Relaxed crystal structures

CrCoB8 (P2/m), no spin, relaxed in r2SCAN:
{"group": "P2/m", "cell": {"a": 4.636, "b": 2.92, "c": 5.335, "beta": 90.26}, "sites": [["Cr", "1a", 0, 0, 0], ["Co", "1h", 0.5, 0.5, 0.5], ["B", "2m", 0.153, 0, 0.6253], ["B", "2m", 0.2448, 0, 0.3138], ["B", "2n", 0.2599, 0.5, 0.8089], ["B", "2n", 0.3473, 0.5, 0.1223]]}

V2MoB6 (P6/mmm), relaxed in r2SCAN:
{"group": "P6/mmm", "cell": {"a": 3.01, "c": 9.26}, "sites": [["Mo", "1a", 0, 0, 0], ["V", "2e", 0, 0, 0.3369], ["B", "4h", "1/3", "2/3", 0.1777], ["B", "2d", "1/3", "2/3", 0.5]]}

V2CoB5 (Cmcm), relaxed in r2SCAN:
{"group": "Cmcm", "cell": {"a": 3, "b": 27.7, "c": 2.972}, "sites": [["V", "4c", 0, 0.4538, 0.25], ["V", "4c", 0, 0.6398, 0.25], ["Co", "4c", 0, 0.2788, 0.25], ["B", "4c", 0, 0.0157, 0.25], ["B", "4c", 0, 0.0781, 0.25], ["B", "4c", 0, 0.8907, 0.25], ["B", "4c", 0, 0.8282, 0.25], ["B", "4c", 0, 0.206, 0.25]]}

V2CoB6 (P6/mmm), relaxed in r2SCAN:
{"group": "P6/mmm", "cell": {"a": 5.152, "c": 3.037}, "sites": [["Co", "1a", 0, 0, 0], ["V", "2c", "1/3", "2/3", 0], ["B", "6k", 0.3329, 0, 0.5]]}

V2CoB6 (P6/mmm), no spin, relaxed in r2SCAN:
{"group": "P6/mmm", "cell": {"a": 5.142, "c": 3.012}, "sites": [["Co", "1a", 0, 0, 0], ["V", "2c", "1/3", "2/3", 0], ["B", "6k", 0.3318, 0, 0.5]]}
